Relaxed structures from a DFT study of an O vacancy holding one H in amorphous In-Zn oxide (In:Zn = 1:2)

They can include metastable forms and reference structures, such as a clean host or a free molecule. Learned potentials proposed many of the starting structures, and made any amorphous part.

A periodic cell (HIn24O83Zn48, charge +1), relaxed in HSE06:
156
Lattice="12.5277 0 0 0 12.5277 0 0 0 12.5277" pbc="T T T"
Zn 10.66 7.675 0.006
Zn 0.154 5.384 0.109
In 5.266 1.201 0.195
O 2.198 6.903 0.318
O 10.622 11.775 0.294
Zn 9.983 2.282 0.476
O 5.547 3.346 0.458
O 9.335 6.401 0.495
Zn 4.131 7.664 0.475
O 6.934 8.219 0.616
O 1.292 12.233 0.565
O 7.21 1.103 0.907
O 8.857 3.78 1.045
O 11.373 9.113 0.965
In 2.805 2.839 1.164
O 7.671 10.852 1.213
Zn 5.187 5.211 1.253
Zn 12.145 0.195 1.365
In 0.829 9.521 1.722
O 2.915 10.345 1.787
O 11.054 1.671 1.945
In 7.091 3.127 1.893
Zn 12.256 3.312 1.948
O 3.959 1.132 1.969
Zn 10.352 10.606 1.957
O 3.537 4.572 2.129
O 0.141 5.312 2.055
Zn 7.766 9.03 2.148
Zn 8.822 5.523 2.174
Zn 2.453 12.294 2.157
O 1.255 2.14 2.308
O 6.777 5.397 2.397
In 2.139 6.22 2.39
O 4.151 7.358 2.381
O 12.233 11.052 2.638
In 7.606 12.516 2.616
O 1.631 8.226 3.099
O 9.427 9.287 3.112
Zn 3.508 9.04 3.176
O 8.253 2.005 3.31
O 9.513 12.106 3.295
Zn 5.759 6.839 3.359
O 5.878 12.145 3.6
O 5.786 2.934 3.721
O 9.913 5.871 3.716
O 6.585 8.583 3.675
In 10.271 1.579 3.902
Zn 4.246 4.222 3.925
In 4.562 1.192 3.997
Zn 10.295 7.826 3.953
In 12.066 5.392 4.13
O 1.934 12.426 4.104
O 11.96 3.204 4.184
O 1.674 5.482 4.301
Zn 5.867 10.407 4.338
In 1.134 1.884 4.42
Zn 9.27 10.679 4.558
In 12.457 11.333 4.644
O 3.183 2.747 4.699
O 4.64 5.883 4.945
O 11.922 7.429 4.913
O 4.183 9.669 4.947
In 7.52 2.93 5.036
Zn 1.095 8.321 4.97
O 11.735 0.663 5.137
Zn 7.552 8.57 5.346
O 7.535 10.58 5.494
O 7.572 4.942 5.62
O 1.194 10.117 5.62
O 9.526 2.602 5.678
O 9.256 7.865 5.694
In 2.913 11.201 5.737
Zn 2.719 5.909 5.815
O 10.726 10.597 5.8
O 4.071 0.359 5.869
In 9.394 5.802 5.983
Zn 11.48 3.121 6.185
O 11.299 5.098 6.161
In 6.01 5.976 6.467
O 6.814 1.844 6.599
O 1.131 2.137 6.599
O 1.704 7.366 6.593
In 3.042 2.781 6.77
O 6.412 7.992 6.821
Zn 12.297 6.846 6.9
Zn 10.215 9.059 6.918
Zn 11.01 12.283 6.907
Zn 4.74 8.969 6.96
Zn 5.418 0.596 7.173
O 2.922 4.771 7.414
In 7.888 11.285 7.406
Zn 9.181 1.998 7.558
O 3.434 10.257 7.606
O 9.333 0.098 7.754
O 4.537 2.208 8.042
O 11.16 2.393 7.99
Zn 6.313 3.142 7.988
O 0.044 11.928 7.97
O 8.907 6.418 8.12
Zn 2.356 8.318 8.076
O 5.967 5.031 8.236
O 11.506 8.396 8.153
O 8.724 9.579 8.205
O 6.117 11.756 8.308
O 4.202 7.594 8.408
Zn 7.654 7.936 8.47
In 0.508 1.359 8.566
O 12.266 5.792 8.552
Zn 1.5 5.078 8.84
Zn 4.139 5.558 8.834
Zn 12.29 10.166 8.768
O 8.084 3.006 8.857
Zn 11.469 4.012 8.985
Zn 8.342 4.913 9.221
O 2.427 0.643 9.43
O 0.87 3.336 9.442
In 10.754 6.881 9.527
O 1.449 9.296 9.453
In 2.907 10.994 9.505
In 3.878 2.134 9.997
O 2.411 6.366 10.013
O 10.167 4.887 10.13
Zn 4.842 8.053 10.137
Zn 9.268 9.898 10.074
Zn 6.452 12.223 10.106
O 6.753 8.211 10.215
O 11.028 10.776 10.239
O 4.152 4.151 10.281
Zn 7.913 2.114 10.519
O 6.018 1.554 10.609
O 12.496 1.121 10.744
O 9.543 8.075 10.822
Zn 10.863 0.138 10.851
O 7.846 11.059 10.902
O 7.557 5.075 11.021
In 1.336 7.82 11.066
Zn 0.32 2.998 11.284
Zn 5.789 4.449 11.272
Zn 1.722 0.458 11.403
O 9.32 1.259 11.447
O 12.072 6.81 11.421
H 4.466 11.538 11.387
Zn 3.016 5.303 11.586
In 7.777 7.035 11.676
O 4.409 9.111 11.74
O 5.313 11.729 11.838
O 3.313 1.634 11.938
Zn 11.764 10.306 11.948
Zn 9.713 4.718 12.002
O 4.869 6.092 12.074
In 6.476 9.908 12.081
O 1.107 9.595 12.152
O 1.691 4.041 12.322
Zn 2.896 10.39 12.323
Zn 8.633 12.113 12.434
O 11.467 3.684 12.498

A periodic cell (HIn24O83Zn48, charge +1), relaxed in r2SCAN:
156
Lattice="12.5277 0 0 0 12.5277 0 0 0 12.5277" pbc="T T T"
Zn 0.138 5.341 0.068
Zn 10.719 7.612 0.099
In 5.268 1.082 0.159
O 2.234 6.954 0.258
O 10.555 11.75 0.316
Zn 4.171 7.674 0.435
Zn 9.972 2.283 0.474
O 5.449 3.278 0.481
O 9.336 6.4 0.539
O 6.887 8.224 0.64
O 1.179 12.066 0.712
O 7.243 1.081 0.895
O 11.438 9.099 1.006
In 2.894 2.858 1.121
O 8.84 3.771 1.067
Zn 5.182 5.215 1.293
O 7.714 10.838 1.256
Zn 12.054 0.181 1.413
In 0.937 9.774 1.627
O 3.062 10.422 1.718
O 3.978 1.125 1.95
In 7.052 3.102 1.894
Zn 12.286 3.298 1.933
O 11.03 1.676 1.955
O 0.152 5.334 2.015
Zn 10.326 10.584 1.996
O 3.529 4.607 2.161
Zn 8.8 5.511 2.209
Zn 7.759 9.012 2.168
Zn 2.44 12.39 2.179
O 1.307 2.117 2.258
In 2.131 6.299 2.347
O 6.774 5.391 2.418
O 4.165 7.399 2.354
In 7.627 12.513 2.648
O 12.172 11.069 2.689
O 1.653 8.364 3.012
O 9.412 9.281 3.148
Zn 3.552 9.081 3.161
O 8.25 2.008 3.324
O 9.539 12.116 3.348
Zn 5.734 6.833 3.387
O 5.871 12.16 3.628
O 9.897 5.859 3.736
O 6.576 8.579 3.692
O 5.769 2.959 3.755
In 10.289 1.609 3.946
In 4.55 1.213 4.012
Zn 4.189 4.239 3.976
Zn 10.302 7.824 3.963
O 11.958 3.216 4.109
In 12.065 5.406 4.097
O 1.966 12.453 4.121
O 1.677 5.557 4.272
In 1.144 1.94 4.398
Zn 5.903 10.414 4.351
Zn 9.305 10.691 4.606
O 3.167 2.745 4.746
In 12.465 11.315 4.682
O 4.621 5.913 4.942
O 11.94 7.454 4.887
Zn 1.138 8.302 4.902
In 7.529 2.953 5.044
O 4.205 9.705 4.957
O 11.746 0.654 5.209
Zn 7.574 8.572 5.344
O 7.563 10.594 5.508
O 1.235 10.093 5.623
O 9.582 2.707 5.687
O 7.529 4.948 5.696
O 9.26 7.835 5.706
In 2.938 11.245 5.726
Zn 2.672 5.805 5.861
O 10.752 10.591 5.872
O 4.075 0.452 5.951
In 9.398 5.754 6.008
Zn 11.572 3.153 6.237
O 11.348 5.115 6.154
O 0.997 2.302 6.546
In 5.949 6.039 6.505
O 1.702 7.349 6.561
O 7.029 1.78 6.652
O 6.422 8.059 6.829
In 3.036 2.533 6.879
Zn 12.312 6.836 6.896
Zn 10.195 9.028 6.925
Zn 4.753 9.057 6.971
Zn 11.115 12.252 6.984
Zn 5.518 0.649 7.2
O 2.939 4.659 7.425
In 7.93 11.327 7.43
Zn 9.173 1.985 7.525
O 3.381 10.325 7.625
O 9.438 0.09 7.814
O 4.763 2.317 8.021
Zn 6.441 3.238 7.965
Zn 2.359 8.393 7.983
O 11.126 2.409 8.053
O 11.495 8.375 8.149
O 0.24 11.869 8.074
O 8.938 6.425 8.154
O 8.728 9.575 8.207
O 6.027 5.123 8.309
O 4.191 7.615 8.317
O 6.105 11.714 8.29
Zn 7.661 7.926 8.452
In 0.474 1.454 8.562
O 12.271 5.797 8.573
O 2.575 1.01 8.715
Zn 1.499 5.035 8.789
Zn 4.138 5.511 8.84
Zn 12.217 10.085 8.798
O 8.144 3.025 8.893
Zn 11.438 4.027 9.075
In 2.416 11.339 9.221
Zn 8.335 4.938 9.264
O 1.426 9.25 9.417
O 0.802 3.366 9.511
In 10.755 6.9 9.562
In 3.934 2.115 9.948
O 2.482 6.285 9.963
Zn 4.867 8.092 10.014
Zn 9.19 9.91 10.078
Zn 6.234 12.09 10.14
O 10.157 4.923 10.194
O 6.778 8.206 10.197
O 10.975 10.798 10.206
O 4.193 4.119 10.315
Zn 7.907 2.002 10.469
O 6.017 1.476 10.617
O 0.131 1.011 10.777
Zn 10.924 0.154 10.874
O 9.579 8.132 10.9
O 7.822 11.098 10.9
In 1.394 7.755 10.976
O 7.576 5.066 11.084
Zn 5.816 4.418 11.31
O 9.372 1.265 11.422
Zn 0.401 2.903 11.352
O 12.1 6.811 11.429
Zn 1.779 0.164 11.52
H 1.418 10.313 11.48
Zn 3.058 5.287 11.585
O 4.399 9.056 11.63
In 7.78 7.054 11.701
O 3.244 1.513 11.855
Zn 11.442 10.177 11.936
O 5.201 11.634 11.879
Zn 9.652 4.693 12.028
O 0.958 9.618 11.987
O 4.897 6.057 12.108
In 6.493 9.94 12.105
O 1.726 4.046 12.323
Zn 3.569 10.684 12.377
Zn 8.595 12.163 12.435
O 11.493 3.634 12.503

A periodic cell (HIn24O83Zn48, charge +1), relaxed in HSE06:
156
Lattice="12.5277 0 0 0 12.5277 0 0 0 12.5277" pbc="T T T"
Zn 0.163 5.342 0.087
Zn 10.731 7.615 0.083
In 5.265 1.092 0.164
O 2.208 6.945 0.267
O 10.554 11.752 0.326
Zn 4.138 7.653 0.427
Zn 9.976 2.293 0.486
O 5.47 3.279 0.48
O 9.344 6.408 0.532
O 6.939 8.239 0.623
O 1.186 12.079 0.707
O 7.229 1.082 0.907
O 11.45 9.1 1
In 2.886 2.851 1.13
O 8.828 3.774 1.05
Zn 5.174 5.194 1.3
O 7.708 10.854 1.276
Zn 12.053 0.174 1.416
In 0.937 9.767 1.634
O 3.044 10.423 1.732
In 7.058 3.099 1.888
Zn 12.293 3.298 1.948
O 3.979 1.134 1.957
O 11.038 1.679 1.963
O 0.162 5.331 2.032
Zn 10.339 10.58 2.003
O 3.518 4.592 2.166
Zn 8.8 5.509 2.196
Zn 7.766 9.024 2.18
Zn 2.432 12.399 2.188
O 1.317 2.123 2.274
O 6.769 5.387 2.419
In 2.132 6.292 2.358
O 4.154 7.394 2.353
In 7.629 0.001 2.65
O 12.185 11.062 2.692
O 1.645 8.355 3.007
Zn 3.538 9.074 3.163
O 9.424 9.287 3.155
O 8.261 2.02 3.31
Zn 5.733 6.842 3.372
O 9.529 12.127 3.352
O 5.887 12.173 3.629
O 5.782 2.948 3.748
O 9.91 5.859 3.723
O 6.575 8.587 3.69
In 10.293 1.6 3.94
In 4.563 1.216 4.012
Zn 4.201 4.225 3.973
Zn 10.301 7.815 3.963
O 11.978 3.213 4.119
In 12.072 5.402 4.105
O 1.957 12.464 4.129
O 1.675 5.574 4.278
In 1.161 1.944 4.407
Zn 5.906 10.43 4.36
Zn 9.311 10.699 4.608
In 12.47 11.332 4.677
O 3.183 2.738 4.766
O 4.631 5.9 4.944
O 11.937 7.442 4.896
Zn 1.126 8.304 4.902
In 7.542 2.948 5.03
O 4.209 9.711 4.959
O 11.744 0.653 5.2
Zn 7.567 8.58 5.349
O 7.568 10.594 5.518
O 1.243 10.109 5.584
O 9.579 2.671 5.67
O 7.562 4.939 5.671
O 9.253 7.835 5.702
In 2.94 11.244 5.723
O 4.091 0.425 5.924
Zn 2.679 5.824 5.863
O 10.765 10.594 5.864
In 9.409 5.766 5.995
O 11.336 5.103 6.142
Zn 11.562 3.136 6.219
O 1.014 2.281 6.547
In 5.985 6.015 6.468
O 7.008 1.807 6.632
O 1.708 7.364 6.566
O 6.409 8.029 6.812
In 3.031 2.554 6.89
Zn 12.314 6.843 6.891
Zn 10.193 9.034 6.919
Zn 4.725 9.028 6.954
Zn 11.11 12.255 6.979
Zn 5.513 0.653 7.19
O 2.919 4.662 7.425
In 7.924 11.314 7.437
Zn 9.165 1.978 7.516
O 3.36 10.334 7.623
O 9.419 0.081 7.791
O 4.743 2.306 8.021
O 11.13 2.397 8.036
Zn 6.427 3.231 7.959
Zn 2.352 8.391 8.01
O 8.941 6.406 8.136
O 0.224 11.88 8.089
O 11.482 8.378 8.153
O 8.719 9.572 8.202
O 6.003 5.115 8.263
O 4.184 7.64 8.345
O 6.122 11.735 8.295
Zn 7.664 7.908 8.429
In 0.477 1.458 8.564
O 12.258 5.8 8.557
O 2.567 1.022 8.744
Zn 1.484 5.037 8.796
Zn 4.13 5.516 8.822
Zn 12.212 10.086 8.821
O 8.133 3.016 8.891
Zn 11.428 4.026 9.048
In 2.415 11.341 9.222
Zn 8.342 4.928 9.267
O 1.408 9.238 9.441
O 0.776 3.37 9.507
In 10.755 6.891 9.547
In 3.942 2.116 9.954
O 2.466 6.284 9.97
Zn 4.899 8.123 10.024
Zn 9.179 9.896 10.078
O 10.159 4.925 10.184
O 6.803 8.184 10.177
O 10.959 10.798 10.22
Zn 6.226 12.078 10.155
O 4.201 4.115 10.297
Zn 7.901 1.997 10.469
O 6.011 1.466 10.624
O 0.112 1.024 10.773
Zn 10.912 0.158 10.866
O 9.597 8.119 10.883
O 7.808 11.079 10.919
In 1.38 7.743 10.985
O 7.568 5.099 11.071
Zn 0.384 2.914 11.348
Zn 5.813 4.437 11.315
O 9.363 1.263 11.433
O 12.103 6.797 11.425
Zn 1.767 0.199 11.517
H 1.425 10.294 11.472
Zn 3.054 5.268 11.57
In 7.806 7.071 11.686
O 4.433 9.06 11.661
O 3.257 1.526 11.861
Zn 11.466 10.202 11.947
O 5.2 11.64 11.91
Zn 9.672 4.712 12.029
O 0.978 9.613 11.999
O 4.868 6.039 12.125
In 6.493 9.963 12.155
O 1.731 4.029 12.327
Zn 3.577 10.674 12.4
Zn 8.595 12.16 12.439
O 11.49 3.646 12.511
